Relaxed structures from a DFT study of Ca on Al's site at the antiphase boundary on (110) in AlAs (F-43m)

They can include metastable forms and reference structures, such as a clean host or a free molecule. Learned potentials proposed many of the starting structures, and made any amorphous part.

A guest at one site (Al107As108Ca, charge -1), relaxed in r2SCAN:
216
Lattice="0 11.3577 0 -12.0466 0 0 0 0 36.3408" pbc="T T T"
As 0 10.173 0.826
Al -6.024 3.042 0.895
Al -10.038 3.057 0.914
Al -2.009 3.057 0.914
As -8.02 4.466 0.864
As -4.027 4.466 0.863
As 0 4.475 0.882
Al -10.044 8.748 0.898
Al -2.004 8.748 0.898
Al -6.024 8.781 0.883
As -8.043 10.179 0.881
As -4.005 10.179 0.881
Al -7.99 5.928 2.835
Al -4.057 5.928 2.835
Al -8.04 0.23 2.902
Al -4.008 0.23 2.902
Al 0 0.203 2.851
As -6.024 1.637 2.922
As -10.044 1.654 2.941
As -2.004 1.654 2.94
Al 0 5.915 2.878
As -10.011 7.292 2.883
As -2.036 7.292 2.883
As -6.024 7.382 2.889
As 0 10.005 4.671
As -7.977 4.557 4.832
As -4.071 4.557 4.832
Al -6.024 3.077 4.937
Al -9.98 3.179 4.911
Al -2.067 3.18 4.91
As 0 4.51 4.871
Al -10.036 8.722 4.899
Al -2.011 8.722 4.899
Al -6.023 8.783 4.939
As -8.048 10.168 4.89
As -3.999 10.168 4.89
Ca -0.002 0.297 6.864
As -6.024 1.505 6.886
As -9.762 1.801 6.897
As -2.287 1.802 6.897
As -10.031 7.213 6.902
As -6.023 7.235 6.902
As -2.016 7.213 6.901
Al -8.033 0.103 7.001
Al -4.015 0.103 7.001
Al -8.024 5.762 6.986
Al -4.023 5.762 6.986
Al 0 5.771 6.988
As -6.023 2.69 9.046
Al -8.009 4.187 8.992
Al -4.038 4.187 8.992
Al 0 4.19 8.98
Al 0 9.734 9.004
Al -8.063 9.837 8.968
Al -3.984 9.837 8.968
As -10.018 2.771 9.118
As -2.029 2.771 9.119
As -10.012 8.315 9.107
As -2.035 8.315 9.107
As -6.024 8.412 9.066
Al -10.054 1.156 11.022
Al -6.023 1.163 11.013
Al -1.993 1.156 11.022
Al -10.007 6.802 11.044
Al -2.04 6.802 11.044
Al -6.024 6.88 11.041
As -7.987 5.433 11.116
As -4.061 5.433 11.116
As 0 5.443 11.099
As -8.036 11.122 11.075
As -4.01 11.122 11.075
As 0 11.092 11.097
As -10.038 2.601 13.039
As -6.023 2.576 13.048
As -2.009 2.601 13.038
As -10.04 8.285 13.034
As -2.007 8.285 13.033
Al -8.017 4.004 13.08
Al -4.03 4.004 13.08
Al 0 4.015 13.07
As -6.023 8.312 13.05
Al -8.04 9.711 13.067
Al -4.006 9.711 13.067
Al 0 9.712 13.086
Al -10.037 6.868 15.045
Al -6.023 6.869 15.047
Al -2.009 6.868 15.045
Al -10.044 1.188 15.055
Al -6.023 1.172 15.059
Al -2.003 1.188 15.055
As -8.029 5.447 15.073
As -4.017 5.447 15.073
As 0 5.449 15.07
As -8.038 11.126 15.077
As -4.008 11.126 15.077
As 0 11.125 15.098
As -10.039 2.613 17.072
As -6.023 2.608 17.07
As -2.008 2.613 17.072
Al -8.03 4.031 17.067
Al -4.017 4.031 17.067
Al 0 4.034 17.065
As -10.04 8.284 17.072
As -6.023 8.288 17.07
As -2.007 8.284 17.072
Al -8.034 9.705 17.066
Al -4.012 9.705 17.066
Al 0 9.707 17.082
Al -10.039 1.193 19.08
Al -6.023 1.192 19.079
Al -2.008 1.193 19.08
As -8.03 5.453 19.071
As -4.017 5.453 19.071
As 0 5.453 19.07
Al -10.039 6.87 19.081
Al -6.023 6.872 19.08
Al -2.008 6.87 19.081
As -8.032 11.132 19.068
As -4.015 11.132 19.068
As 0 11.133 19.08
As -10.039 2.616 21.101
As -6.023 2.614 21.101
As -2.008 2.616 21.101
Al -8.031 4.032 21.063
Al -4.016 4.032 21.063
Al 0 4.032 21.063
As -10.039 8.294 21.101
As -6.023 8.296 21.1
As -2.008 8.294 21.101
Al -8.032 9.712 21.062
Al -4.015 9.712 21.062
Al 0 9.711 21.069
Al -10.039 1.176 23.102
Al -6.023 1.175 23.102
Al -2.008 1.176 23.102
As -8.031 5.45 23.054
As -4.016 5.45 23.054
As 0 5.449 23.054
Al -10.039 6.854 23.101
Al -6.023 6.855 23.101
Al -2.008 6.854 23.101
As -8.032 11.128 23.054
As -4.015 11.128 23.054
As 0 11.129 23.058
As -10.039 2.712 25.063
As -6.024 2.71 25.063
As -2.008 2.712 25.063
As -10.039 8.389 25.062
As -6.024 8.39 25.062
As -2.008 8.389 25.062
Al -8.03 4.171 25.155
Al -4.017 4.171 25.155
Al 0 4.172 25.155
Al -8.032 9.85 25.155
Al -4.015 9.85 25.155
Al 0 9.849 25.155
Al -8.032 0.081 27.135
Al -4.015 0.081 27.135
Al 0 0.082 27.13
Al -8.03 5.76 27.134
Al -4.017 5.76 27.134
Al 0 5.759 27.135
As -10.039 1.542 27.226
As -6.024 1.54 27.226
As -2.008 1.542 27.226
As -10.039 7.219 27.226
As -6.024 7.221 27.226
As -2.008 7.219 27.226
Al -10.038 3.076 29.189
Al -6.024 3.074 29.188
Al -2.009 3.076 29.189
As -8.03 4.481 29.233
As -4.017 4.481 29.233
As 0 4.481 29.235
Al -10.039 8.755 29.187
Al -6.024 8.757 29.188
Al -2.008 8.755 29.187
As -8.032 10.161 29.235
As -4.015 10.161 29.235
As 0 10.16 29.226
Al -8.033 0.219 31.23
Al -4.015 0.219 31.23
Al 0 0.221 31.215
As -10.039 1.639 31.19
As -6.024 1.635 31.189
As -2.008 1.639 31.19
Al -8.03 5.899 31.224
Al -4.017 5.899 31.224
Al 0 5.899 31.227
As -10.038 7.314 31.185
As -6.024 7.318 31.187
As -2.009 7.314 31.185
Al -10.038 3.065 33.211
Al -6.024 3.059 33.21
Al -2.009 3.065 33.211
As -8.029 4.481 33.217
As -4.018 4.481 33.217
As 0 4.482 33.222
Al -10.04 8.734 33.208
Al -6.024 8.739 33.211
Al -2.007 8.734 33.208
As -8.034 10.155 33.222
As -4.013 10.155 33.222
As 0 10.153 33.197
Al -8.039 0.226 35.223
Al -4.008 0.226 35.223
Al 0 0.226 35.188
As -6.024 1.632 35.212
As -10.041 1.65 35.218
As -2.006 1.65 35.218
Al -8.029 5.9 35.223
Al -4.018 5.9 35.223
Al 0 5.898 35.231
As -10.038 7.32 35.22
As -6.024 7.328 35.222
As -2.009 7.32 35.22

A guest at one site (Al107As108Ca, charge -1), relaxed in r2SCAN:
216
Lattice="0 11.3577 0 -12.0466 0 0 0 0 36.3408" pbc="T T T"
Al -10.042 3.027 0.925
Al -6.024 3.032 0.907
Al -2.006 3.027 0.925
As -8.032 4.448 0.887
As -4.016 4.448 0.887
As -0.001 4.447 0.884
Al -10.046 8.717 0.894
Al -6.024 8.714 0.915
Al -2.002 8.717 0.894
As -8.033 10.133 0.891
As -4.016 10.133 0.891
As -0.001 10.144 0.916
Al -8.037 0.203 2.898
Al -4.012 0.203 2.898
As -10.047 1.609 2.939
As -6.024 1.616 2.92
As -2.001 1.609 2.939
Al -8.032 5.872 2.89
Al -4.017 5.872 2.89
Al -0.001 5.862 2.892
As -10.038 7.278 2.883
As -6.024 7.295 2.931
As -2.011 7.278 2.882
Al -0.001 0.169 2.97
Al -6.024 3.081 4.918
As -0.001 4.432 4.875
As -8.046 4.455 4.875
As -4.003 4.455 4.874
Al -10.076 8.755 4.855
Al -6.024 8.777 4.921
Al -1.972 8.755 4.855
As -8.047 10.155 4.887
As -4.002 10.155 4.887
Al -10.041 3.011 4.984
Al -2.008 3.011 4.984
As -0.001 10.158 4.974
As -10.036 7.192 6.782
As -2.013 7.192 6.781
As -10.102 1.49 6.936
As -1.948 1.49 6.935
As -6.025 1.574 6.881
As -6.024 7.242 6.874
Al -8.042 0.154 6.964
Al -4.007 0.154 6.964
Al -0.001 5.741 6.957
Al -8.019 5.766 6.961
Al -4.03 5.766 6.96
Ca -0.002 10.872 7.78
As -9.998 8.418 8.921
As -2.051 8.417 8.921
Al -7.99 9.907 8.931
Al -4.059 9.907 8.931
As -10.003 2.766 9.036
As -2.045 2.766 9.037
Al -8.017 4.228 8.976
Al -4.031 4.228 8.976
Al -0.001 4.172 8.962
As -6.024 8.4 9.048
As -6.024 2.744 9.051
Al -0.002 8.86 10.243
Al -6.024 1.198 11.004
Al -9.998 1.262 11.004
Al -2.051 1.262 11.004
Al -10.112 6.949 11.014
Al -6.024 6.872 11.02
Al -1.936 6.95 11.015
As -0.001 11.272 10.952
As -0.001 5.436 11.065
As -8.063 5.522 11.07
As -3.984 5.522 11.07
As -8.035 11.147 11.066
As -4.014 11.147 11.066
As -10.027 2.649 13.042
As -2.021 2.649 13.042
As -6.024 2.654 13.01
Al -8.03 4.081 13.04
Al -4.018 4.081 13.04
As -6.024 8.326 13.023
Al -0.001 9.717 12.951
Al -0.001 4.047 13.057
As -10.013 8.33 13.068
As -2.036 8.33 13.068
Al -8.023 9.743 13.074
Al -4.026 9.743 13.074
Al -10.046 1.215 15.041
Al -6.024 1.241 15.035
Al -2.002 1.215 15.04
Al -6.024 6.905 15.038
As -0.001 11.145 15.006
As -8.027 5.479 15.063
As -4.022 5.479 15.063
As -0.001 5.489 15.057
Al -10.028 6.903 15.063
Al -2.021 6.904 15.063
As -8.026 11.174 15.067
As -4.023 11.174 15.067
Al -0.001 4.064 17.049
Al -0.001 9.749 17.027
As -10.043 2.638 17.06
As -6.024 2.642 17.067
As -2.005 2.638 17.06
Al -8.034 4.057 17.054
Al -4.015 4.057 17.054
As -10.043 8.324 17.076
As -6.024 8.319 17.062
As -2.006 8.324 17.076
Al -8.031 9.741 17.054
Al -4.017 9.741 17.054
As -0.001 11.155 19.048
Al -10.042 1.218 19.069
Al -6.024 1.216 19.071
Al -2.006 1.218 19.069
As -8.035 5.478 19.06
As -4.013 5.478 19.06
As -0.001 5.476 19.062
Al -10.043 6.9 19.078
Al -6.024 6.894 19.069
Al -2.005 6.9 19.078
As -8.033 11.157 19.063
As -4.015 11.157 19.063
Al -0.001 9.732 21.047
As -10.04 2.633 21.096
As -6.024 2.635 21.096
As -2.009 2.633 21.096
Al -8.032 4.052 21.053
Al -4.016 4.052 21.053
Al -0.001 4.051 21.054
As -10.04 8.314 21.102
As -6.024 8.312 21.095
As -2.008 8.314 21.102
Al -8.032 9.731 21.055
Al -4.016 9.731 21.055
As -0.001 11.141 23.049
Al -10.04 1.189 23.096
Al -6.024 1.19 23.096
Al -2.009 1.189 23.096
As -8.032 5.461 23.052
As -4.016 5.461 23.052
As -0.001 5.46 23.053
Al -10.04 6.867 23.099
Al -6.024 6.867 23.096
Al -2.008 6.867 23.099
As -8.031 11.141 23.053
As -4.017 11.141 23.053
As -10.04 2.716 25.064
As -6.024 2.718 25.064
As -2.009 2.716 25.064
As -10.04 8.396 25.064
As -6.024 8.395 25.064
As -2.008 8.396 25.064
Al -8.032 4.178 25.153
Al -4.016 4.178 25.153
Al -0.001 4.177 25.153
Al -8.032 9.857 25.153
Al -4.017 9.857 25.153
Al -0.001 9.858 25.151
Al -8.031 0.08 27.137
Al -4.017 0.08 27.137
Al -0.001 0.08 27.138
Al -8.032 5.76 27.137
Al -4.016 5.76 27.137
Al -0.001 5.759 27.137
As -10.039 1.541 27.228
As -6.024 1.542 27.227
As -2.009 1.541 27.228
As -10.04 7.221 27.227
As -6.024 7.22 27.227
As -2.008 7.221 27.227
Al -10.039 3.068 29.195
Al -6.024 3.069 29.193
Al -2.009 3.068 29.195
As -8.032 4.475 29.238
As -4.016 4.475 29.238
As -0.001 4.474 29.237
Al -10.04 8.749 29.192
Al -6.024 8.748 29.195
Al -2.008 8.749 29.192
As -8.032 10.154 29.238
As -4.016 10.154 29.238
As -0.001 10.156 29.24
Al -8.031 0.206 31.236
Al -4.017 0.206 31.236
Al -0.001 0.207 31.241
As -10.039 1.624 31.197
As -6.024 1.625 31.193
As -2.009 1.624 31.197
Al -8.032 5.885 31.236
Al -4.016 5.885 31.236
Al -0.001 5.884 31.234
As -10.04 7.303 31.19
As -6.024 7.303 31.195
As -2.008 7.303 31.19
Al -10.039 3.038 33.225
Al -6.024 3.04 33.22
Al -2.009 3.038 33.225
As -8.032 4.459 33.229
As -4.016 4.459 33.229
As -0.001 4.457 33.228
Al -10.041 8.72 33.214
Al -6.024 8.718 33.222
Al -2.007 8.72 33.213
As -8.032 10.137 33.229
As -4.016 10.137 33.229
As -0.001 10.142 33.237
Al -8.032 0.195 35.238
Al -4.016 0.195 35.238
As -10.039 1.618 35.235
As -6.024 1.616 35.225
As -2.009 1.618 35.235
Al -8.033 5.875 35.237
Al -4.015 5.875 35.237
Al -0.001 5.874 35.234
As -10.041 7.297 35.217
As -6.024 7.296 35.232
As -2.007 7.297 35.217
Al -0.001 0.197 35.254

A guest at one site (Al107As108Ca, charge -1), relaxed in r2SCAN:
216
Lattice="0 11.3577 0 -12.0466 0 0 0 0 36.3408" pbc="T T T"
Al -10.039 3.049 0.844
As -8.007 10.129 0.836
As -0.023 10.129 0.836
Al -6.029 3.07 0.909
Al -2.001 3.069 0.91
As -12.043 4.491 0.88
As -8.035 4.491 0.879
As -4.015 4.484 0.887
Al -10.038 8.745 0.886
Al -5.99 8.755 0.856
Al -2.04 8.754 0.857
As -4.015 10.203 0.858
As -10.039 1.538 2.712
Al -12.035 0.2 2.826
Al -8.042 0.2 2.826
Al -4.016 0.243 2.889
As -6.038 1.641 2.921
As -1.993 1.64 2.921
Al -4.016 5.925 2.886
Al -7.994 5.962 2.862
Al -0.036 5.961 2.863
As -10.039 7.338 2.904
As -5.996 7.38 2.881
As -2.034 7.379 2.881
Al -6.022 3.132 4.911
Al -2.007 3.133 4.91
As -4.015 4.49 4.866
As -0.156 4.649 4.855
As -7.87 4.652 4.854
Al -10.039 8.763 4.928
Al -6.032 8.771 4.933
Al -1.999 8.772 4.933
As -12.037 10.184 4.873
As -8.041 10.184 4.872
As -4.016 10.175 4.885
Ca -10.035 2.968 5.09
As -6.031 1.562 6.877
As -2 1.563 6.876
As -10.04 7.217 6.895
As -6.018 7.24 6.93
As -2.014 7.24 6.93
Al -4.015 0.107 6.983
Al -8.009 5.777 6.98
Al -4.016 5.763 6.973
Al -0.024 5.776 6.98
Al -7.956 11.356 7.046
Al -0.076 11.356 7.045
As -10.039 1.261 7.268
Al -12.033 4.157 8.963
Al -8.047 4.157 8.963
Al -4.016 4.165 8.958
Al -7.966 9.786 9.001
Al -0.064 9.786 9.001
Al -4.014 9.874 8.983
As -6.027 2.709 9.057
As -2.005 2.708 9.058
As -10.039 8.402 9.054
As -5.966 8.359 9.119
As -2.063 8.358 9.118
As -10.04 2.691 9.214
Al -6.031 1.177 11.022
Al -2.001 1.176 11.022
Al -6.004 6.82 11.048
Al -2.028 6.82 11.048
Al -10.039 6.86 11.009
Al -10.04 1.169 11.121
As -12.044 5.445 11.076
As -8.034 5.446 11.075
As -4.016 5.4 11.096
As -8.032 11.121 11.083
As -4.016 11.144 11.092
As 0 11.12 11.083
As -6.033 2.609 13.041
As -1.998 2.608 13.042
As -10.039 8.292 13.031
As -6.019 8.288 13.042
As -2.012 8.288 13.042
As -10.039 2.618 13.108
Al -12.044 4.035 13.071
Al -8.034 4.036 13.071
Al -4.016 4.005 13.082
Al -8.028 9.706 13.066
Al -4.016 9.711 13.066
Al -0.003 9.706 13.066
Al -10.039 6.876 15.047
Al -10.039 1.189 15.092
Al -6.028 1.189 15.051
Al -2.003 1.189 15.051
As -8.03 5.46 15.073
As -4.016 5.45 15.072
As -0.001 5.46 15.073
Al -6.02 6.874 15.055
Al -2.011 6.874 15.055
As -8.032 11.126 15.076
As -4.016 11.134 15.07
As 0.001 11.126 15.076
As -10.039 2.618 17.094
As -6.024 2.614 17.068
As -2.007 2.614 17.068
Al -8.03 4.037 17.066
Al -4.015 4.033 17.066
Al -0.001 4.037 17.066
As -10.039 8.292 17.069
As -6.02 8.293 17.073
As -2.011 8.293 17.073
Al -8.03 9.71 17.069
Al -4.015 9.717 17.065
Al -0.001 9.71 17.069
Al -10.039 1.196 19.094
Al -6.024 1.198 19.079
Al -2.007 1.198 19.079
As -8.03 5.459 19.067
As -4.015 5.455 19.067
As -0.001 5.459 19.067
Al -10.039 6.875 19.078
Al -6.021 6.875 19.081
Al -2.009 6.875 19.081
As -8.031 11.136 19.068
As -4.015 11.139 19.066
As 0 11.136 19.068
As -10.039 2.621 21.106
As -6.024 2.619 21.097
As -2.007 2.619 21.097
Al -8.03 4.037 21.061
Al -4.015 4.035 21.061
Al 0 4.037 21.061
As -10.039 8.298 21.096
As -6.022 8.298 21.098
As -2.009 8.298 21.098
Al -8.03 9.714 21.061
Al -4.015 9.716 21.06
Al 0 9.714 21.061
As -8.03 5.455 23.05
As 0 5.455 23.05
As -8.031 11.131 23.05
As -4.015 11.132 23.05
As 0 11.131 23.05
Al -10.039 1.177 23.101
Al -6.024 1.179 23.099
Al -2.007 1.179 23.099
As -4.015 5.452 23.051
Al -10.039 6.858 23.099
Al -6.022 6.858 23.099
Al -2.008 6.858 23.099
As -10.039 2.714 25.054
As -6.023 2.713 25.057
As -2.007 2.713 25.057
Al -8.031 4.174 25.15
As -10.039 8.393 25.057
As -6.022 8.393 25.057
As -2.008 8.393 25.057
Al -4.015 4.172 25.151
Al 0 4.174 25.15
Al -8.03 9.852 25.151
Al -4.015 9.853 25.151
Al 0 9.852 25.151
Al -8.031 0.084 27.128
Al -4.015 0.084 27.13
Al 0 0.084 27.129
Al -8.03 5.762 27.129
Al -4.015 5.76 27.131
Al 0 5.762 27.129
As -10.039 1.544 27.214
As -6.023 1.543 27.221
As -2.007 1.543 27.221
As -10.039 7.221 27.22
As -6.022 7.221 27.219
As -2.009 7.221 27.219
Al -10.039 3.081 29.17
Al -6.024 3.078 29.185
Al -2.007 3.078 29.185
As -8.03 4.485 29.227
As -4.015 4.482 29.229
As 0 4.485 29.227
Al -10.039 8.757 29.182
Al -6.021 8.757 29.18
Al -2.009 8.757 29.181
As -8.03 10.159 29.223
As -4.015 10.164 29.227
As -0.001 10.159 29.224
Al -8.031 0.218 31.217
Al -4.015 0.222 31.223
Al 0 0.218 31.217
As -10.039 1.633 31.154
As -6.025 1.636 31.181
As -2.006 1.636 31.181
Al -8.029 5.905 31.22
Al -4.015 5.899 31.223
Al -0.001 5.905 31.22
As -10.038 7.32 31.18
As -6.02 7.319 31.177
As -2.01 7.319 31.178
Al -10.039 3.063 33.165
Al -6.029 3.062 33.202
Al -2.001 3.062 33.202
As -12.045 4.484 33.207
As -8.032 4.484 33.207
As -4.015 4.469 33.208
Al -10.039 8.739 33.207
Al -6.02 8.74 33.202
Al -2.011 8.74 33.202
As -8.029 10.156 33.21
As -4.015 10.164 33.217
As -0.002 10.156 33.21
Al -12.043 0.228 35.212
Al -8.034 0.228 35.212
Al -4.015 0.252 35.21
As -10.039 1.651 35.154
As -6.03 1.657 35.216
As -2 1.658 35.216
Al -8.028 5.898 35.221
Al -4.015 5.882 35.216
Al -0.003 5.897 35.222
As -10.039 7.315 35.21
As -6.012 7.309 35.198
As -2.019 7.309 35.198

A guest at one site (Al107As108Ca, charge -1), relaxed in r2SCAN:
216
Lattice="0 11.3577 0 -12.0466 0 0 0 0 36.3408" pbc="T T T"
As -12.044 9.986 0.651
Al -10.03 8.693 0.843
Al -2.012 8.693 0.843
Al -10.002 3.102 0.899
Al -6.021 3.064 0.91
Al -2.041 3.102 0.9
As -12.044 4.484 0.879
As -8.001 4.519 0.856
As -4.042 4.519 0.856
Al -6.021 8.765 0.897
As -8.044 10.16 0.89
As -3.997 10.16 0.891
Ca -12.044 0.134 2.949
Al -8.028 0.259 2.888
Al -4.014 0.26 2.888
As -6.021 1.633 2.927
As -9.867 1.802 2.924
As -2.174 1.802 2.925
Al -12.044 5.906 2.884
Al -8.024 5.919 2.88
Al -4.017 5.92 2.88
As -10.036 7.325 2.915
As -6.021 7.344 2.915
As -2.004 7.325 2.915
Al -9.987 3.139 4.926
Al -6.021 3.091 4.924
Al -2.055 3.14 4.926
As -12.044 4.491 4.881
As -7.992 4.546 4.91
As -4.051 4.546 4.91
Al -6.021 8.786 4.924
As -8.049 10.162 4.873
As -3.993 10.162 4.873
Al -10.017 8.684 4.992
Al -2.024 8.685 4.992
As -12.044 9.935 5.204
As -6.021 1.535 6.889
As -10.035 1.564 6.883
As -2.009 1.565 6.883
As -9.994 7.15 6.947
As -2.05 7.15 6.947
As -6.021 7.267 6.92
Al -8.041 0.085 6.973
Al -4.002 0.084 6.973
Al -12.045 5.746 6.989
Al -7.969 5.751 7.034
Al -4.074 5.751 7.033
Al -12.045 0.11 7.075
Al -8.004 4.144 8.987
Al -4.04 4.144 8.987
Al 0.001 4.162 8.968
Al -8.04 9.863 8.967
Al -4.004 9.863 8.968
Al 0.001 9.881 9.022
As -10.032 2.71 9.065
As -6.022 2.664 9.08
As -2.012 2.71 9.065
As -10.042 8.396 9.067
As -6.022 8.423 9.085
As -2.002 8.395 9.067
Al -10.041 1.18 11.027
Al -6.023 1.152 11.036
Al -2.004 1.179 11.027
Al -10.04 6.864 11.022
Al -6.023 6.865 11.023
Al -2.005 6.864 11.022
As -8.029 5.457 11.077
As -4.016 5.457 11.077
As 0.001 5.455 11.073
As -8.041 11.125 11.086
As -4.005 11.125 11.086
As 0.001 11.131 11.135
As -10.038 2.625 13.034
As -6.023 2.62 13.03
As -2.007 2.625 13.034
As -10.04 8.292 13.043
As -6.023 8.299 13.038
As -2.005 8.292 13.043
Al -8.029 4.041 13.063
Al -4.016 4.041 13.063
Al 0.001 4.042 13.062
Al -8.035 9.71 13.069
Al -4.01 9.71 13.069
Al 0.001 9.71 13.101
Al -10.038 1.203 15.047
Al -6.023 1.201 15.044
Al -2.007 1.203 15.047
Al -6.023 6.879 15.049
As -8.028 5.459 15.069
As -4.017 5.458 15.069
As 0.001 5.458 15.069
Al -10.037 6.874 15.053
Al -2.008 6.874 15.053
As -8.031 11.14 15.066
As -4.014 11.14 15.066
As 0.001 11.143 15.089
As -10.037 2.62 17.066
As -6.023 2.617 17.065
As -2.008 2.62 17.066
Al -8.029 4.039 17.063
Al -4.016 4.039 17.063
Al 0.001 4.038 17.062
As -10.038 8.298 17.067
As -6.023 8.3 17.065
As -2.007 8.298 17.067
Al -8.031 9.72 17.061
Al -4.014 9.72 17.061
Al 0.001 9.718 17.074
Al -10.038 1.2 19.077
Al -6.023 1.199 19.076
Al -2.008 1.2 19.076
As -8.029 5.461 19.062
As -4.016 5.461 19.062
As 0.001 5.46 19.062
Al -10.037 6.878 19.076
Al -6.023 6.88 19.075
Al -2.008 6.878 19.076
As -8.031 11.139 19.063
As -4.015 11.139 19.063
As 0.001 11.141 19.069
As -10.037 2.621 21.094
As -6.023 2.62 21.094
As -2.008 2.621 21.094
Al -8.029 4.037 21.057
Al -4.016 4.037 21.057
Al 0.001 4.037 21.057
As -10.038 8.298 21.094
As -6.023 8.3 21.094
As -2.007 8.298 21.094
Al -8.031 9.716 21.058
Al -4.014 9.716 21.058
Al 0.001 9.715 21.058
As -8.029 5.452 23.047
As -4.016 5.452 23.047
As 0.001 5.452 23.047
As -8.031 11.131 23.047
As -4.014 11.131 23.047
As 0.001 11.133 23.043
Al -10.038 1.179 23.096
Al -6.023 1.177 23.097
Al -2.007 1.179 23.096
Al -10.038 6.856 23.097
Al -6.022 6.858 23.097
Al -2.007 6.856 23.097
As -10.037 2.712 25.054
As -6.022 2.708 25.056
As -2.008 2.712 25.054
Al -8.028 4.17 25.148
Al -4.016 4.17 25.148
Al 0.001 4.17 25.149
As -10.038 8.389 25.054
As -6.022 8.391 25.055
As -2.007 8.389 25.054
Al -8.031 9.85 25.15
Al -4.014 9.85 25.15
Al 0.001 9.85 25.141
Al -12.045 0.083 27.113
Al -8.031 0.078 27.131
Al -4.013 0.078 27.131
Al -12.045 5.756 27.129
Al -8.027 5.757 27.126
Al -4.017 5.757 27.126
As -10.037 1.541 27.218
As -6.022 1.536 27.219
As -2.007 1.541 27.218
As -10.037 7.214 27.214
As -6.022 7.219 27.218
As -2.007 7.214 27.214
Al -10.036 3.077 29.183
Al -6.022 3.07 29.185
Al -2.008 3.077 29.183
As -12.045 4.479 29.227
As -8.027 4.479 29.223
As -4.017 4.479 29.223
Al -10.037 8.746 29.179
Al -2.006 8.746 29.179
Al -6.022 8.751 29.185
As -12.045 10.151 29.198
As -8.032 10.153 29.227
As -4.012 10.153 29.227
Al -12.045 0.215 31.182
Al -8.036 0.213 31.221
Al -4.007 0.214 31.221
As -10.038 1.635 31.176
As -6.022 1.617 31.173
As -2.005 1.635 31.176
Al -12.045 5.891 31.226
Al -8.027 5.891 31.222
Al -4.017 5.891 31.222
As -10.035 7.307 31.177
As -6.022 7.314 31.184
As -2.008 7.307 31.177
Al -10.037 3.046 33.213
Al -6.022 3.029 33.201
Al -2.006 3.046 33.214
As -12.045 4.464 33.214
As -8.018 4.452 33.2
As -4.025 4.452 33.2
Al -10.039 8.734 33.2
Al -2.003 8.734 33.2
Al -6.021 8.757 33.198
As -12.045 10.156 33.155
As -8.036 10.162 33.219
As -4.007 10.162 33.219
Al -12.044 0.191 35.176
Al -8.037 0.222 35.235
Al -4.005 0.221 35.235
As -10.044 1.642 35.23
As -6.021 1.634 35.229
As -1.998 1.642 35.23
Al -12.044 5.891 35.218
Al -7.993 5.895 35.186
Al -4.048 5.894 35.186
As -10.007 7.271 35.175
As -2.035 7.271 35.176
As -6.021 7.351 35.202
